Relaxed surfaces of TcW2Re (Fm-3m)

Miller indices refer to the conventional cell with roughly a = 6.2 Å. A slab's termination, or an adsorbate's site, needn't be the most stable one. Unless it was free, the lattice is the bulk crystal's, which may come from another functional.

A (110) slab (7 Re, 7 Tc and 14 W atoms), relaxed in PBEsol:
28
Lattice="4.3975 0 0 0 6.219 0 0 0 27.9325" pbc="T T F"
W 2.199 1.558 7.384
W 2.199 4.662 7.384
Tc 0 0 7.478
Re 0 3.11 7.488
W 0 1.555 9.513
W 0 4.664 9.513
Re 2.199 0 9.583
Tc 2.199 3.11 9.599
Tc 0 0 11.749
W 2.199 1.555 11.787
Re 0 3.11 11.768
W 2.199 4.664 11.787
Re 2.199 0 13.966
W 0 1.548 13.966
Tc 2.199 3.11 13.966
W 0 4.671 13.966
W 2.199 1.555 16.146
W 2.199 4.664 16.146
Tc 0 0 16.184
Re 0 3.11 16.165
Re 2.199 0 18.35
Tc 2.199 3.11 18.334
W 0 1.555 18.419
W 0 4.664 18.419
Re 0 3.11 20.445
Tc 0 0 20.455
W 2.199 1.558 20.548
W 2.199 4.662 20.548

A (111) slab (4 Re, 4 Tc and 8 W atoms), relaxed in PBEsol with the first 6 atoms held:
16
Lattice="4.3975 0 0 -2.1988 3.8084 0 0 0 28.2046" pbc="T T F"
W 2.199 1.269 11.858
Re 0 0 12.756
W 0 2.539 13.653
Tc 2.199 1.269 14.551
W 0 0 15.449
Re 0 2.539 16.346
Tc 0 0 7.581
W 0 2.539 8.301
Re 2.199 1.269 9.175
W 0 0 9.998
Tc 0 2.539 10.998
W 2.199 1.269 17.239
Tc 0 0 18.111
W 0 2.539 19.256
Re 2.199 1.269 19.821
W 0 0 20.567

A (331) slab (16 Re, 16 Tc and 32 W atoms), relaxed in PBEsol:
64
Lattice="4.3975 0 0 0 19.1683 0 0 0 26.1539" pbc="T T F"
Tc 0 18.985 7.583
W 2.199 17.587 7.938
W 0 7.87 7.961
Re 2.199 6.454 8.225
Re 0 16.03 8.236
W 2.199 14.62 8.449
W 0 4.933 8.458
Tc 2.199 3.524 8.915
Tc 0 13.109 8.943
W 0 2.016 9.019
W 2.199 11.636 9.176
Re 2.199 0.55 9.497
Re 0 10.115 9.537
W 2.199 8.692 9.586
W 0 18.174 9.853
Tc 0 7.069 10.236
Tc 2.199 16.551 10.278
W 2.199 5.572 10.542
W 0 15.126 10.591
Re 0 4.061 10.954
Re 2.199 13.596 10.989
W 2.199 2.539 11.255
W 0 12.126 11.294
Tc 0 1.076 11.572
Tc 2.199 10.587 11.64
W 0 9.127 11.939
W 2.199 18.684 11.996
Re 2.199 7.633 12.287
Re 0 17.164 12.401
W 0 6.094 12.729
W 2.199 15.656 12.735
Tc 2.199 4.561 13.056
Tc 0 14.103 13.098
W 0 3.008 13.419
W 2.199 12.57 13.425
Re 2.199 1.5 13.752
Re 0 11.031 13.867
W 2.199 9.537 14.214
W 0 19.148 14.158
Tc 0 8.077 14.514
Tc 2.199 17.588 14.582
W 2.199 6.538 14.86
W 0 16.124 14.899
Re 0 5.068 15.165
Re 2.199 14.602 15.199
W 2.199 3.538 15.563
W 0 13.092 15.612
Tc 0 2.113 15.876
Tc 2.199 11.594 15.918
W 2.199 0.49 16.301
Re 2.199 8.549 16.617
W 0 9.972 16.568
Re 0 18.114 16.657
W 0 7.028 16.978
W 2.199 16.647 17.135
Tc 2.199 5.555 17.211
Tc 0 15.14 17.239
W 0 4.044 17.705
W 2.199 13.731 17.696
Re 2.199 2.634 17.918
Re 0 12.21 17.929
W 0 1.077 18.216
W 2.199 10.794 18.193
Tc 2.199 18.847 18.571

A (211) slab (9 Re, 9 Tc and 18 W atoms), relaxed in PBEsol:
36
Lattice="4.3975 0 0 0 10.7716 0 0 0 24.8956" pbc="T T F"
W 0 8.181 7.515
Tc 0 0.105 7.569
W 0 2.846 7.564
Re 0 5.522 7.559
W 2.199 4.571 8.54
W 2.199 9.929 8.488
Re 2.199 1.908 8.644
Tc 2.199 7.312 8.571
W 0 0.882 9.884
W 0 6.277 9.888
Re 0 8.985 9.928
Tc 0 3.576 9.956
W 2.199 8.042 11.112
Tc 2.199 10.748 11.11
W 2.199 2.679 11.167
Re 2.199 5.363 11.172
Re 0 1.795 12.448
Tc 0 7.181 12.448
W 0 9.873 12.437
W 0 4.49 12.458
W 2.199 0.912 13.729
Re 2.199 8.999 13.723
Tc 2.199 3.614 13.786
W 2.199 6.32 13.784
Tc 0 0.015 14.94
W 0 2.709 15.012
Re 0 5.378 14.967
W 0 8.085 15.007
Re 2.199 1.683 16.252
Tc 2.199 7.05 16.324
W 2.199 4.433 16.407
W 2.199 9.791 16.356
W 0 0.745 17.331
Tc 0 3.485 17.326
Re 0 8.841 17.336
W 0 6.181 17.38

A (221) slab (10 Re, 10 Tc and 20 W atoms), relaxed in PBEsol:
40
Lattice="4.3975 0 0 0 13.1925 0 0 0 25.105" pbc="T T F"
W 2.199 4.162 7.646
Re 0 2.818 8.093
Tc 2.199 9.429 8.112
W 2.199 1.347 8.467
W 0 8.05 8.597
Re 2.199 6.528 8.98
Tc 0 0.016 9.052
W 0 5.179 9.19
W 2.199 11.738 9.287
Re 0 10.34 9.907
Tc 2.199 3.641 10.018
W 2.199 8.846 10.446
W 0 2.216 10.518
Re 2.199 0.751 11.04
Tc 0 7.269 11.022
W 2.199 5.873 11.468
W 0 12.479 11.466
Tc 2.199 11.062 11.941
Re 0 4.415 12
W 0 9.524 12.45
W 2.199 2.935 12.655
Re 2.199 8.045 13.105
Tc 0 1.398 13.164
W 0 6.586 13.637
W 2.199 13.173 13.64
Tc 2.199 5.191 14.083
Re 0 11.708 14.065
W 2.199 10.244 14.587
W 0 3.614 14.659
Tc 0 8.818 15.087
Re 2.199 2.119 15.198
W 0 0.722 15.818
W 2.199 7.28 15.915
Re 0 5.932 16.125
Tc 2.199 12.444 16.053
W 2.199 4.409 16.508
W 0 11.113 16.638
Tc 0 3.03 16.993
Re 2.199 9.641 17.012
W 0 8.298 17.459
